Relaxed structures: amorphous SiO2/HfO2 with an oxide layer of 75% Dy and 25% In

Each slab has the added oxide between SiO2 below and HfO2 above. Learned potentials melted, quenched and relaxed it. DFT then relaxed only its middle, for up to 12 steps.

A slab (Dy6Hf24In2O108Si24), relaxed in r2SCAN:
164
Lattice="10.5 0 0 0 10.5 0 0 0 29" pbc="T T F"
O 6.88 1.986 5.188
O 9.453 3.037 5.178
O 0.9 5.006 5.282
O 8.8 5.603 5.403
O 7.811 8.13 5.423
O 8.746 0.333 5.561
O 3.539 5.602 5.58
O 6.226 5.941 5.682
O 4.389 0.881 5.841
Si 8.409 1.913 5.764
Si 9.922 4.499 5.798
O 1.839 7.519 5.792
O 4.967 3.49 5.887
Si 2.026 5.938 6.045
Si 7.684 6.596 6.025
Si 5.539 1.998 6.111
O 10.185 8.838 6.111
O 2.057 10.131 6.093
Si 4.941 5.082 6.198
Si 8.664 9.329 6.172
Si 1.22 8.806 6.535
Si 3.386 0.126 6.882
O 8.416 2.32 7.335
O 10.035 4.465 7.427
O 1.813 5.718 7.646
O 7.998 6.759 7.639
O 3.985 9.291 7.568
O 5.978 1.661 7.657
O 8.048 9.364 7.692
O 4.933 5.23 7.801
O 3.024 1.074 8.126
O 1.68 3.224 8.224
O 1.264 8.725 8.156
Si 0.859 4.606 8.341
O 5.887 7.891 8.35
Si 7.259 2.281 8.451
Si 7.469 8.053 8.491
Si 4.512 8.521 8.869
Si 2.807 2.387 8.995
O 6.733 3.721 9.024
Si 5.253 4.385 9.132
O 4.139 3.23 9.287
O 3.234 7.624 9.366
O 7.8 1.384 9.649
Si 1.824 8.428 9.627
O 0.582 4.861 9.916
O 7.987 8.017 9.986
O 10.346 0.707 10.303
O 4.961 9.296 10.256
O 2.157 9.85 10.317
O 2.243 1.937 10.422
O 5.139 5.358 10.43
O 0.795 7.713 10.636
Si 1.375 0.651 10.858
Si 8.818 1.045 10.858
Si 1.059 4.795 11.46
Si 7.981 8.605 11.489
O 8.249 10.174 11.515
O 2.695 5.151 11.599
Si 4.201 5.781 11.68
Si 4.992 8.778 11.816
O 4.163 7.364 11.921
O 8.889 2.137 11.989
Si 0.25 7.539 12.189
O 6.539 8.313 12.173
O 0.983 3.465 12.338
O 9.152 7.85 12.277
O 0.336 5.918 12.373
O 1.401 0.65 12.471
O 4.449 9.806 12.896
O 4.73 5.068 13.062
O 1.045 8.344 13.309
Dy 10.346 1.822 13.527
Dy 2.514 4.088 13.936
In 2.665 10.232 13.876
In 6.46 5.311 14.116
O 8.353 4.287 14.152
O 6.151 3.197 14.885
O 8.439 1.62 14.963
O 0.799 3.106 14.98
O 0.765 0.19 15.112
O 3.419 1.454 15.139
Si 7.761 3.096 15.125
O 1.705 5.68 15.161
O 6.573 6.925 15.328
O 9.497 7.103 15.272
O 3.001 8.791 15.322
Dy 0.816 8.394 15.544
O 3.708 4.077 15.795
Dy 10.094 5.014 15.767
Dy 4.918 8.403 16.069
Hf 4.791 2.37 16.279
Dy 1.522 1.69 16.59
O 8.156 3.683 16.575
Hf 8.145 7.566 16.639
Hf 8.393 0.439 16.679
O 6.966 9.318 16.745
Hf 2.64 5.334 16.933
O 6.45 1.244 17.022
O 9.566 9.223 17.038
O 4.076 6.785 17.232
O 1.228 6.858 17.416
O 0.919 3.947 17.484
O 8.911 5.927 17.532
O 9.937 1.444 17.554
O 5.57 3.758 17.694
O 4.425 9.933 17.785
O 3.425 2.304 17.921
Hf 7.285 4.815 18.142
O 6.585 6.819 18.096
O 1.679 10.399 18.343
Hf 6.227 10.481 18.71
O 8.195 0.078 18.826
O 3.194 5.172 19.029
Hf 10.223 3.361 19.101
Hf 10.206 10.364 19.088
O 8.339 3.666 19.239
Hf 4.83 6.82 19.152
Hf 4.39 3.421 19.284
Hf 1.277 6.857 19.335
Hf 3.273 9.922 19.365
O 2.997 8.002 19.472
O 5.393 1.504 19.745
O 5.734 5.042 19.814
O 0.308 8.532 19.795
O 5.554 8.739 19.765
O 0.404 1.616 19.872
O 0.474 5.089 19.851
O 9.592 3.308 21.448
O 9.591 6.811 21.448
O 4.343 3.312 21.457
O 4.343 6.812 21.456
O 4.344 10.315 21.456
O 9.593 10.312 21.452
O 1.623 3.314 21.644
O 6.872 3.315 21.65
O 1.622 6.812 21.648
O 1.624 10.311 21.647
O 6.872 6.816 21.656
O 6.874 10.317 21.651
Hf 0.509 1.562 21.929
Hf 5.758 1.565 21.939
Hf 0.51 5.061 21.93
Hf 5.76 5.064 21.941
Hf 0.51 8.562 21.932
Hf 5.761 8.566 21.939
Hf 3.094 3.312 23.039
Hf 8.348 3.312 23.037
Hf 3.097 6.811 23.04
Hf 8.35 6.812 23.04
Hf 3.096 10.312 23.039
Hf 8.348 10.314 23.039
O 4.394 1.562 23.416
O 9.646 1.563 23.409
O 4.395 5.063 23.415
O 9.646 5.06 23.405
O 4.394 8.562 23.412
O 9.646 8.557 23.408
O 1.951 1.565 23.455
O 7.203 1.565 23.464
O 1.951 5.062 23.461
O 7.205 5.063 23.466
O 1.952 8.563 23.462
O 7.204 8.568 23.466

A slab (Dy6Hf24In2O108Si24), relaxed in r2SCAN:
164
Lattice="10.5 0 0 0 10.5 0 0 0 30" pbc="T T F"
O 8.882 0.385 5.379
O 0.942 1.291 5.472
O 3.593 0.827 5.606
O 0.524 9.231 5.601
O 6.196 0.616 5.691
O 0.556 6.672 5.833
Si 10.387 0.167 5.959
O 2.601 3.229 6.114
Si 7.65 1.052 6.224
Si 2.325 1.642 6.215
O 7.774 2.646 6.172
O 9.667 4.363 6.33
O 2.803 8.039 6.338
O 5.389 7.23 6.521
Si 1.197 8.036 6.454
Si 4.857 0.524 6.589
O 7.023 5.058 6.595
O 4.294 5.002 6.926
Si 0.125 5.529 6.899
Si 8.195 3.984 6.951
Si 5.708 5.776 7.182
Si 4.173 8.086 7.198
Si 2.924 4.26 7.329
O 4.696 9.592 7.291
O 10.269 0.291 7.569
O 1.544 5.079 7.559
O 7.701 0.554 7.776
O 2.305 1.253 7.818
O 4.858 1.587 7.847
O 9.619 6.216 7.993
O 0.794 8.129 8.051
O 8.339 3.732 8.547
O 8.791 8.791 8.473
Si 8.999 10.402 8.479
Si 3.509 1.893 8.725
O 3.242 3.494 8.734
O 3.883 7.493 8.692
Si 9.894 7.629 8.73
O 5.988 5.991 8.77
Si 4.892 6.787 9.754
Si 8.947 3.722 10.022
O 9.255 0.124 10.054
O 9.975 4.928 10.136
O 3.836 1.409 10.229
O 10.218 7.526 10.31
O 9.931 2.501 10.423
O 5.764 7.814 10.592
O 3.887 6.09 10.849
O 7.682 3.745 11.029
Si 10.316 6.114 11.121
O 5.858 10.335 11.125
Si 9.586 1.155 11.247
Si 4.789 1.007 11.496
O 1.314 5.922 11.621
Si 6.189 8.86 11.735
O 7.78 8.583 11.911
Si 2.772 6.542 11.968
O 8.27 1.449 12.147
O 5.721 2.246 12.12
O 0.309 0.705 12.222
O 9.128 6.167 12.197
O 2.627 8.156 12.151
Si 7.298 2.763 12.26
In 0.936 9.255 12.567
O 3.839 0.542 12.686
Si 8.588 7.548 12.879
O 5.428 8.643 13.159
O 3.098 5.852 13.391
O 9.898 8.303 13.438
O 7.404 3.418 13.701
O 2.983 3.128 14.052
O 7.707 7.128 14.129
Hf 3.947 9.648 14.197
O 1.88 9.848 14.342
Si 3.444 4.646 14.421
Dy 1.162 1.965 14.527
O 5.053 4.728 14.591
Dy 5.479 2.544 14.763
Dy 5.781 6.964 15.151
O 4.388 0.597 15.47
O 0.084 3.489 15.474
O 3.987 8.177 15.488
O 10.05 10.128 15.518
Dy 8.454 4.323 15.664
O 9.8 6.171 15.733
Dy 8.937 8.18 15.842
O 2.802 4.919 15.887
Si 1.07 9.82 15.871
O 7.115 2.604 16.136
O 6.797 8.945 16.118
O 1.752 0.774 16.32
In 0.877 5.292 16.455
O 7.254 6.065 16.511
O 1.306 8.446 16.651
O 4.678 2.849 16.878
O 4.734 6.064 17.219
Hf 3.585 1.074 17.363
Dy 3.353 7.773 17.557
Hf 3.807 4.4 17.898
Hf 6.676 2.516 18.041
O 8.327 4.051 17.979
O 8.498 8.283 18.02
Hf 6.769 9.553 17.995
O 7.997 0.834 18.051
O 2.483 2.705 18.116
O 2.099 5.857 18.096
O 5.448 0.733 18.216
O 2.997 9.844 18.239
Hf 6.517 6.119 18.316
O 5.678 7.979 18.561
O 5.693 4.279 18.763
O 10.086 6.069 19.157
O 10.302 2.392 19.527
O 10.447 9.983 19.519
Hf 8.993 0.832 19.733
Hf 9.224 4.263 19.774
Hf 9.245 7.872 19.817
O 3.202 4.406 19.938
O 3.091 7.755 19.896
Hf 1.899 9.525 19.938
Hf 1.779 2.767 20.009
O 7.631 2.583 20.085
Hf 1.558 6.125 20.068
O 7.689 6.192 20.066
O 7.689 9.603 20.122
O 2.688 0.93 20.23
O 0.665 7.875 20.529
O 0.675 4.393 20.616
O 5.104 2.598 21.294
O 5.149 6.125 21.258
O 5.092 9.639 21.296
O 8.556 4.367 21.743
O 8.591 0.876 21.777
Hf 4.162 7.853 21.818
O 8.57 7.862 21.783
Hf 4.141 0.874 21.857
O 2.676 2.729 21.903
Hf 4.188 4.382 21.855
O 2.679 6.114 21.883
O 2.658 9.537 21.868
Hf 7.066 2.623 22.131
Hf 7.065 6.126 22.131
Hf 7.065 9.624 22.134
O 6.177 4.374 22.749
O 6.175 0.874 22.756
O 0.15 2.614 22.788
O 0.15 6.119 22.79
O 6.175 7.874 22.758
O 0.149 9.618 22.799
Hf 9.587 0.872 23.504
Hf 9.589 4.372 23.491
Hf 9.587 7.872 23.5
O 3.228 0.87 23.677
Hf 1.901 2.619 23.724
O 3.23 4.374 23.676
Hf 1.902 6.12 23.726
O 3.232 7.872 23.687
Hf 1.902 9.618 23.73
O 8.371 6.116 23.846
O 8.373 2.622 23.851
O 8.371 9.618 23.857
O 0.862 0.872 24.573
O 0.862 4.367 24.564
O 0.861 7.866 24.571

A slab (Dy6Hf24In2O108Si24), relaxed in r2SCAN:
164
Lattice="10.5 0 0 0 10.5 0 0 0 29" pbc="T T F"
O 8.595 2.858 5.102
O 0.786 3.398 5.278
O 10.207 0.818 5.367
O 5.875 2.416 5.423
O 2.65 5.409 5.441
O 3.262 2.797 5.577
O 1.741 9.798 5.643
Si 10.053 2.413 5.705
O 3.583 8.041 5.65
O 4.184 0.282 5.862
Si 7.246 3.088 6.003
Si 2.167 3.931 5.982
Si 4.482 1.883 6.108
O 9.866 8.601 6.061
O 5.073 6.066 6.215
Si 3.209 9.513 6.238
Si 0.245 10.005 6.177
O 7.181 4.684 6.286
Si 3.532 6.531 6.254
O 7.477 7.368 6.252
Si 6.567 6.095 6.789
Si 8.673 8.107 7.085
O 10.048 2.59 7.314
O 7.49 2.323 7.412
O 2.063 4.099 7.616
O 4.572 2.184 7.697
O 2.935 6.519 7.775
O 3.147 9.309 7.84
O 0.291 10.341 7.767
O 8.343 9.506 7.879
Si 8.811 2.454 8.335
O 6.499 6.269 8.41
O 8.938 7.068 8.354
Si 2.335 5.307 8.687
Si 9.527 10.202 8.777
Si 4.218 1.721 9.177
O 8.833 3.798 9.168
O 8.991 1.141 9.264
O 1.025 5.906 9.346
Si 3.757 9.436 9.321
O 4.78 0.202 9.354
Si 7.708 6.71 9.406
O 2.596 1.66 9.509
O 4.513 8.11 9.777
O 3.422 4.986 9.859
O 9.923 9.323 10.117
O 4.898 2.629 10.337
O 7.027 7.8 10.382
O 2.597 9.748 10.431
O 8.499 5.823 10.541
Si 8.939 4.209 10.72
Si 2.215 0.777 10.851
Dy 0.199 6.812 11.011
Si 5.52 7.868 11.043
O 0.697 0.743 11.396
O 10.403 4.349 11.353
Si 3.63 5.516 11.374
O 7.937 3.26 11.497
O 4.986 6.385 11.578
Si 10.241 9.914 11.687
Si 4.361 2.584 11.876
O 3.182 1.457 11.984
O 2.299 6.223 12.013
O 5.519 9.033 12.119
O 3.698 4.073 12.249
O 0.592 8.708 12.367
O 8.856 10.258 12.403
O 5.538 2.241 12.906
Dy 1.234 4.241 13.079
Dy 6.846 10.446 13.103
O 10.383 6.276 13.188
In 7.309 3.342 13.384
O 7.832 5.237 13.757
Dy 1.733 7.49 14.109
O 1.63 2.517 14.232
Si 9.232 5.828 14.28
O 7.458 1.663 14.527
O 2.339 5.35 14.687
O 6.865 9.053 14.762
O 10.124 4.607 14.944
O 5.174 6.424 15.146
O 3.292 8.645 15.101
O 8.976 7.137 15.192
O 9.826 1.796 15.284
Si 0.931 1.825 15.486
Hf 5.232 8.249 15.736
O 1.439 0.327 15.828
Dy 4.231 4.747 15.766
Si 8.344 1.752 15.931
Hf 8.395 8.749 16.16
Hf 1.094 4.933 16.346
O 1.069 7.071 16.272
O 4.816 10.408 16.333
O 8.05 0.28 16.604
O 7.721 3.062 16.686
O 1.312 2.836 16.768
Hf 2.922 9.886 16.777
O 6.882 8.281 17.301
O 2.815 5.095 17.36
O 4.314 8.31 17.607
O 5.184 4.823 17.723
O 9.507 8.357 17.844
O 9.806 1.732 17.945
In 6.198 10.363 17.889
O 0.072 5.325 17.986
O 2.852 0.914 18.246
O 5.776 1.872 18.22
Hf 6.735 3.746 18.324
Hf 0.755 7.37 18.267
O 1.984 8.958 18.385
Hf 1.117 1.959 18.736
O 7.733 5.6 18.81
Hf 3.767 5.046 19.245
O 2.768 3.212 19.372
Dy 8.053 7.894 19.429
O 7.658 10.117 19.396
Hf 4.224 1.737 19.482
Hf 9.404 4.84 19.537
O 2.437 6.661 19.472
Hf 3.714 8.281 19.497
Hf 8.865 1.194 19.57
O 8.103 3.129 19.647
O 4.826 10.218 19.821
O 0.165 0.343 19.922
O 5.05 6.819 19.93
O 0.151 3.253 20.002
O 5.245 3.538 19.982
O 10.065 6.823 19.963
O 3.941 1.574 21.606
O 9.192 1.58 21.6
O 3.938 5.078 21.604
O 9.186 5.08 21.601
O 3.94 8.578 21.607
O 9.189 8.572 21.604
O 1.217 1.573 21.802
O 6.469 1.574 21.793
O 1.215 5.074 21.806
O 6.465 5.074 21.794
O 1.217 8.568 21.805
O 6.467 8.575 21.795
Hf 0.102 3.324 22.088
Hf 5.351 3.324 22.085
Hf 0.101 6.821 22.094
Hf 5.351 6.824 22.084
Hf 0.104 10.322 22.087
Hf 5.35 10.325 22.088
Hf 2.688 1.572 23.191
Hf 7.938 1.574 23.183
Hf 2.689 5.072 23.192
Hf 7.935 5.074 23.185
Hf 2.688 8.571 23.194
Hf 7.936 8.573 23.186
O 1.54 3.322 23.618
O 3.981 3.323 23.558
O 6.788 3.324 23.611
O 9.229 3.326 23.556
O 1.542 6.821 23.624
O 3.984 6.824 23.56
O 6.789 6.824 23.609
O 9.23 6.823 23.565
O 1.54 10.32 23.617
O 3.982 10.326 23.563
O 6.79 10.325 23.612
O 9.23 10.327 23.554

A slab (Dy6Hf24In2O108Si24), relaxed in r2SCAN:
164
Lattice="10.5 0 0 0 10.5 0 0 0 29" pbc="T T F"
O 2.804 2.815 5.301
O 8.186 3.61 5.283
O 5.684 2.677 5.449
O 4.209 0.537 5.512
O 9.304 6.249 5.539
O 0.268 4.088 5.622
O 7.726 0.898 5.667
O 0.856 7.983 5.724
Si 4.201 2.12 5.874
O 6.186 9.282 5.945
Si 7.235 2.443 5.957
Si 9.264 4.665 5.956
O 3.549 8.567 6.032
O 8.827 8.846 5.965
Si 1.425 3.113 6.193
Si 9.853 7.605 6.275
Si 4.667 9.713 6.333
Si 7.643 9.903 6.358
O 0.707 1.694 6.587
Si 2.077 8.446 6.707
O 1.689 9.894 7.312
O 4.124 2.274 7.48
O 8.797 4.752 7.51
O 7.365 2.613 7.579
O 1.978 3.761 7.578
Si 0.971 0.713 7.87
O 2.145 7.383 7.94
O 10.065 7.369 7.902
O 4.688 10.034 7.921
O 7.71 10.076 7.969
Si 2.926 2.761 8.447
Si 7.881 3.848 8.497
O 10.11 0.345 8.632
O 6.683 4.953 8.85
O 5.294 7.403 8.836
O 1.993 1.491 8.877
Si 0.854 7.152 8.905
Si 5.027 8.992 9.22
Si 8.704 10.265 9.222
O 3.581 3.44 9.737
O 0.814 5.802 9.727
Si 6.009 6.161 9.706
O 8.536 3.382 9.846
O 0.842 8.497 9.804
O 8.719 8.871 10.032
O 6.287 9.442 10.147
O 8.435 0.878 10.392
O 3.864 9.083 10.367
O 4.949 5.461 10.702
O 7.089 6.931 10.654
O 0.87 3.35 10.798
Si 7.394 8.508 10.934
Si 8.024 2.349 10.983
Si 3.844 4.344 11.066
Si 0.978 4.924 11.12
O 6.447 2.425 11.207
Si 1.041 8.975 11.293
O 1.993 10.365 11.352
Dy 0.299 1.513 11.56
O 2.544 5.117 11.586
Si 3.561 9.978 11.687
O 4.492 0.762 11.823
O 10.272 9.579 12.045
O 1.8 7.782 12.058
O 8.977 2.645 12.221
O 10.468 5.454 12.241
Si 5.333 2.068 12.338
O 4.328 3.344 12.277
O 7.477 8.858 12.501
O 3.509 9.235 13.167
Si 2.371 8.034 13.573
In 9.502 8.405 13.592
O 0.597 1.614 13.686
O 5.998 1.693 13.743
Dy 9.491 4.487 13.893
O 8.59 6.72 14.316
O 3.147 6.844 14.311
O 8.88 10.292 14.419
O 1.025 8.249 14.48
Dy 6.608 9.989 14.52
Si 9.822 1.129 14.647
O 8.84 2.392 14.747
O 0.727 4.57 15.244
Dy 1.775 2.632 15.718
Dy 6.945 2.818 15.732
O 5.858 4.807 15.666
O 6.199 8.194 15.688
Hf 2.117 6.003 15.795
Hf 7.232 6.321 15.835
O 8.399 4.644 15.857
O 0.161 0.981 16.007
O 3.155 4.387 16.19
O 6.029 0.661 16.252
O 0.773 6.555 17.298
O 3.154 2.171 17.396
O 3.391 6.58 17.394
Hf 4.782 4.737 17.544
O 8.557 6.705 17.502
In 4.908 8.148 17.537
O 8.5 2.583 17.607
O 0.697 2.84 17.6
O 5.752 2.941 17.647
Dy 9.876 4.612 17.591
O 6.007 6.347 17.611
O 3.739 9.83 17.587
O 8.835 9.816 17.674
Hf 4.794 1.077 17.824
O 0.861 9.757 17.772
Hf 10.151 1.022 18.008
Hf 10.142 8.163 18.058
Hf 2.156 2.866 19.133
O 6.384 8.33 19.055
O 6.348 0.975 19.167
Hf 7.331 2.899 19.196
O 1.108 4.684 19.244
Hf 2.22 6.362 19.168
Hf 7.381 6.383 19.204
Hf 2.343 9.8 19.18
Hf 7.592 9.888 19.246
O 3.623 4.545 19.346
O 6.288 4.659 19.313
O 1.117 1.106 19.426
O 8.77 4.651 19.523
O 1.052 7.997 19.49
O 3.656 1.06 19.644
O 3.591 8.073 19.624
O 8.886 1.092 19.681
O 8.883 8.08 19.675
O 2.48 2.837 21.277
O 7.731 2.845 21.28
O 2.485 6.343 21.276
O 7.733 6.341 21.281
O 2.483 9.848 21.28
O 7.735 9.841 21.281
O 5.009 2.84 21.474
O 10.259 2.842 21.476
O 5.011 6.343 21.477
O 10.261 6.341 21.47
O 5.013 9.842 21.471
O 10.261 9.841 21.478
Hf 3.894 1.09 21.764
Hf 9.147 1.091 21.764
Hf 3.898 4.591 21.76
Hf 9.145 4.592 21.764
Hf 3.899 8.093 21.762
Hf 9.147 8.091 21.765
Hf 1.232 2.84 22.863
Hf 6.48 2.84 22.864
Hf 1.233 6.34 22.859
Hf 6.484 6.341 22.867
Hf 1.233 9.841 22.866
Hf 6.482 9.841 22.864
O 2.526 1.093 23.24
O 7.774 1.094 23.235
O 2.527 4.59 23.23
O 7.776 4.593 23.239
O 2.527 8.093 23.232
O 7.777 8.091 23.237
O 0.084 1.092 23.291
O 5.333 1.091 23.29
O 0.086 4.594 23.289
O 5.335 4.591 23.289
O 0.086 8.088 23.29
O 5.336 8.095 23.292

A slab (Dy6Hf24In2O108Si24), relaxed in r2SCAN:
164
Lattice="10.5 0 0 0 10.5 0 0 0 29" pbc="T T F"
O 7.322 1.73 5.223
O 6.641 9.567 5.303
O 9.236 10.458 5.332
O 0.609 8.67 5.448
O 7.77 4.581 5.541
O 7.495 7.1 5.489
O 1.306 0.767 5.692
Si 7.697 0.242 5.776
O 10.034 6.24 5.755
O 2.22 6.694 5.949
O 4.83 7.526 5.891
Si 6.352 8.117 6.035
Si 0.179 10.134 5.986
Si 7.357 3.101 6.13
Si 8.454 5.959 6.131
O 3.028 2.708 6.162
Si 0.727 7.261 6.249
O 4.219 4.967 6.251
Si 3.73 6.478 6.515
O 5.844 3.1 6.747
Si 1.938 1.7 6.864
Si 4.263 3.494 6.918
O 8.655 2.882 7.058
O 7.672 0.173 7.41
O 6.643 8.289 7.618
O 0.143 10.117 7.617
O 0.671 2.4 7.665
O 8.443 6.073 7.764
O 0.541 7.594 7.849
O 2.887 0.908 7.95
O 3.634 6.554 8.113
Si 9.725 2.888 8.246
Si 7.491 9.409 8.418
O 3.903 3.24 8.51
Si 0.024 8.908 8.697
O 10.012 4.357 8.88
O 8.917 8.779 8.878
Si 3.541 1.787 9.151
Si 9.001 5.569 9.201
O 9.156 2.204 9.648
O 4.821 0.994 9.741
Si 3.997 6.66 9.655
O 4.595 8.15 9.823
O 6.77 9.62 9.831
O 7.675 5.15 10.018
O 5.118 5.579 10.06
O 0.712 9.338 10.095
O 9.893 6.402 10.3
O 2.502 2.02 10.365
O 2.736 6.538 10.653
Si 5.844 8.606 10.708
Si 6.457 5.632 10.992
Si 9.656 2.477 11.196
Si 5.332 0.726 11.259
O 6.616 7.305 11.295
O 0.149 1.202 11.35
O 6.76 1.37 11.524
O 10.17 4.001 11.474
Si 0.608 10.148 11.513
Si 10.111 5.636 11.751
O 5.278 9.678 11.788
Si 2.633 1.542 11.909
O 2.13 10.475 12.11
O 4.258 1.516 12.211
O 6.392 4.667 12.242
Si 2.571 6.359 12.258
O 1.003 6.031 12.475
O 8.798 2.316 12.607
O 10.353 9.361 12.67
O 8.948 6.117 12.758
O 3.552 5.241 12.9
Si 7.432 1.469 13.014
O 2.153 2.608 12.985
O 2.967 7.655 13.205
O 7.6 10.473 13.616
Dy 8.66 8.334 13.77
O 6.628 2.493 13.964
Dy 7.801 4.587 13.992
Dy 4.354 3.061 14.058
O 6.463 6.635 14.113
Hf 4.449 6.504 14.366
Dy 1.66 9.227 14.473
Dy 0.824 2.712 14.694
O 10.087 4.505 14.758
O 10.495 7.932 14.917
O 1.489 0.767 15.236
O 4.459 1.16 15.189
O 4.796 4.818 15.279
In 0.667 6.081 15.474
Dy 6.374 0.01 15.63
O 2.617 3.254 15.658
O 4.871 8.045 15.673
O 2.683 6.225 15.804
O 7.877 8.544 15.832
O 7.754 5.06 16.131
In 6.653 6.856 16.224
O 7.861 1.279 16.279
O 2.658 9.429 16.442
Hf 3.025 0.968 16.584
Hf 3.49 4.556 17.017
O 10.093 10.05 17.252
O 4.757 3.066 17.45
O 10.197 6.389 17.382
Hf 3.89 8.257 17.518
O 4.919 10.153 17.517
O 9.798 3.052 17.557
O 4.857 6.268 17.573
Hf 9.187 8.4 17.681
Hf 8.798 4.809 17.829
Hf 8.895 1.003 17.918
O 2.143 2.014 18.065
O 7.637 6.881 18.173
O 1.897 4.769 18.34
O 7.805 9.662 18.441
O 2.4 7.589 18.61
O 7.187 4.471 18.946
O 7.153 1.507 18.973
Hf 5.736 2.94 19.143
Hf 0.758 2.958 19.092
Hf 6.017 6.25 19.242
Hf 0.921 6.484 19.186
Hf 6.038 10.237 19.221
O 5.14 8.229 19.412
O 10.022 7.961 19.498
O 10.047 1.44 19.616
O 10.076 4.776 19.6
O 4.731 1.24 19.713
O 4.735 4.723 19.699
O 0.76 2.983 21.3
O 6.008 2.988 21.293
O 0.762 6.489 21.299
O 6.01 6.484 21.291
O 0.761 9.985 21.303
O 6.01 9.985 21.293
O 3.479 2.986 21.485
O 8.734 2.987 21.492
O 3.483 6.486 21.492
O 8.732 6.489 21.487
O 3.482 9.989 21.485
O 8.735 9.986 21.493
Hf 4.599 1.238 21.772
Hf 9.851 1.237 21.785
Hf 4.596 4.735 21.774
Hf 9.847 4.739 21.778
Hf 4.599 8.238 21.772
Hf 9.851 8.236 21.783
Hf 2.013 2.984 22.882
Hf 7.26 2.986 22.879
Hf 2.013 6.486 22.883
Hf 7.26 6.485 22.878
Hf 2.017 9.985 22.884
Hf 7.263 9.984 22.879
O 5.967 1.239 23.246
O 5.962 4.737 23.25
O 5.967 8.237 23.247
O 0.718 1.237 23.26
O 3.162 1.236 23.302
O 8.408 1.236 23.305
O 0.715 4.74 23.251
O 3.157 4.732 23.303
O 8.405 4.739 23.302
O 0.721 8.235 23.258
O 3.163 8.239 23.302
O 8.409 8.234 23.306

A slab (Dy6Hf24In2O108Si24), relaxed in r2SCAN:
164
Lattice="10.5 0 0 0 10.5 0 0 0 29" pbc="T T F"
O 2.17 0.05 5.125
O 9.89 1.242 5.084
O 4.675 0.869 5.15
O 7.197 1.579 5.327
O 4.207 8.718 5.487
O 5.341 3.475 5.605
Si 0.76 0.581 5.778
Si 3.661 10.243 5.755
Si 5.706 1.906 5.87
O 4.379 6.017 5.864
O 2.787 3.875 5.967
Si 8.631 1.666 6.077
Si 4.265 4.461 6.319
Si 4.683 7.5 6.477
O 0.191 9.733 6.484
O 0.354 4.46 6.635
O 1.183 1.843 6.703
O 8.65 3.185 6.667
O 6.298 7.531 6.739
Si 1.56 3.396 6.914
O 8.454 5.859 7.042
O 8.646 0.603 7.32
Si 9.352 4.511 7.27
O 3.704 10.429 7.38
O 5.608 1.663 7.487
Si 7.62 7.162 7.626
O 8.622 8.437 7.623
Si 9.533 9.768 7.627
O 3.813 7.754 7.833
O 4.452 4.374 7.943
Si 4.726 0.668 8.41
O 2.054 3.38 8.459
O 2.348 5.896 8.685
O 9.582 4.357 8.867
Si 3.118 4.51 8.895
Si 2.825 7.404 9.035
O 1.463 8.249 8.976
O 7.167 6.851 9.136
O 10.082 9.838 9.148
O 5.582 9.997 9.173
O 4.286 1.627 9.73
O 9.673 7.274 9.932
Si 0.221 8.561 9.948
Si 9.127 4.001 10.362
O 3.484 4.481 10.431
Si 8.221 6.785 10.37
O 8.239 2.627 10.465
O 3.497 7.603 10.477
In 6.378 9.377 10.947
O 8.176 5.249 10.952
O 10.453 3.983 11.225
O 8.307 10.342 11.156
Si 4.769 1.71 11.284
Si 7.969 1.39 11.494
O 7.5 7.638 11.533
O 0.588 8.779 11.485
O 6.303 1.189 11.556
O 4.803 3.142 12.035
Si 3.788 4.391 11.978
O 3.792 0.748 12.151
Dy 3.274 7.775 12.527
O 4.403 5.757 12.591
O 1.194 1.07 12.661
O 5.24 8.808 12.687
O 8.933 1.65 12.797
In 0.196 2.826 12.795
O 2.406 4.08 12.783
Dy 6.556 6.096 12.947
Dy 9.901 9.931 12.941
Si 2.619 0.551 13.242
O 2.336 9.469 13.574
O 6.887 4.246 13.905
O 8.014 9.766 14.035
O 1.845 6.159 14.334
Si 2.132 4.51 14.368
O 0.572 3.933 14.493
O 6.728 7.304 14.632
Hf 6.062 9.437 14.555
O 2.967 1.05 14.758
O 9.867 7.296 15.006
O 0.008 10.343 15.084
O 6.085 0.872 15.178
O 3.242 3.917 15.294
Si 7.241 4.023 15.435
Si 0.831 6.826 15.508
O 8.324 2.78 15.678
Hf 1.821 9.923 15.703
Dy 8.407 0.529 15.803
O 4.512 8.929 15.798
O 8.261 5.222 15.935
O 1.676 8.028 16.102
Dy 4.461 2.178 16.184
Hf 8.103 7.296 16.167
Hf 9.971 3.879 16.327
O 5.988 3.933 16.46
O 7.176 9.187 16.469
O 0.505 2.26 16.607
O 0.631 5.631 16.642
O 1.837 0.211 17.482
O 6.519 6.957 17.627
Hf 5.285 8.673 17.591
O 4.837 0.344 17.747
Si 0.728 1.314 17.915
O 4.059 6.96 17.931
O 9.156 7.206 17.906
O 9.723 0.573 18.02
O 3.981 3.587 18.041
O 9.573 4.037 18.23
Hf 5.23 5.214 18.165
Hf 0.184 6.074 18.723
O 1.406 2.211 19.086
O 1.271 7.662 19.1
O 6.848 9.48 19.204
O 6.831 4.879 19.262
O 7.011 1.707 19.41
O 1.835 5.195 19.462
Hf 5.352 0.477 19.59
Dy 7.808 7.329 19.629
Hf 8.557 0.197 19.677
Hf 2.833 3.45 19.668
Hf 8.281 3.592 19.724
Hf 3.042 7.159 19.674
O 4.318 8.901 19.85
O 4.291 5.434 20.081
O 4.229 1.985 20.238
O 9.35 5.537 20.2
O 9.282 8.941 20.219
O 9.418 1.966 20.262
O 2.944 0.21 21.829
O 8.194 0.207 21.823
O 2.953 3.703 21.828
O 8.204 3.696 21.824
O 2.946 7.212 21.832
O 8.198 7.207 21.825
O 0.222 0.207 22.023
O 5.472 0.206 22.024
O 0.231 3.704 22.016
O 5.481 3.705 22.016
O 0.224 7.206 22.023
O 5.473 7.207 22.026
Hf 4.36 1.957 22.311
Hf 9.61 1.956 22.308
Hf 4.364 5.454 22.313
Hf 9.615 5.452 22.307
Hf 4.357 8.958 22.317
Hf 9.609 8.957 22.309
Hf 1.693 0.208 23.413
Hf 6.945 0.205 23.409
Hf 1.697 3.704 23.41
Hf 6.948 3.701 23.407
Hf 1.695 7.207 23.414
Hf 6.948 7.204 23.41
O 0.545 1.96 23.838
O 2.988 1.957 23.786
O 5.798 1.958 23.837
O 8.238 1.951 23.782
O 0.551 5.454 23.837
O 2.992 5.455 23.782
O 5.803 5.453 23.837
O 8.242 5.451 23.775
O 0.546 8.957 23.836
O 2.986 8.962 23.789
O 5.798 8.956 23.84
O 8.238 8.956 23.78
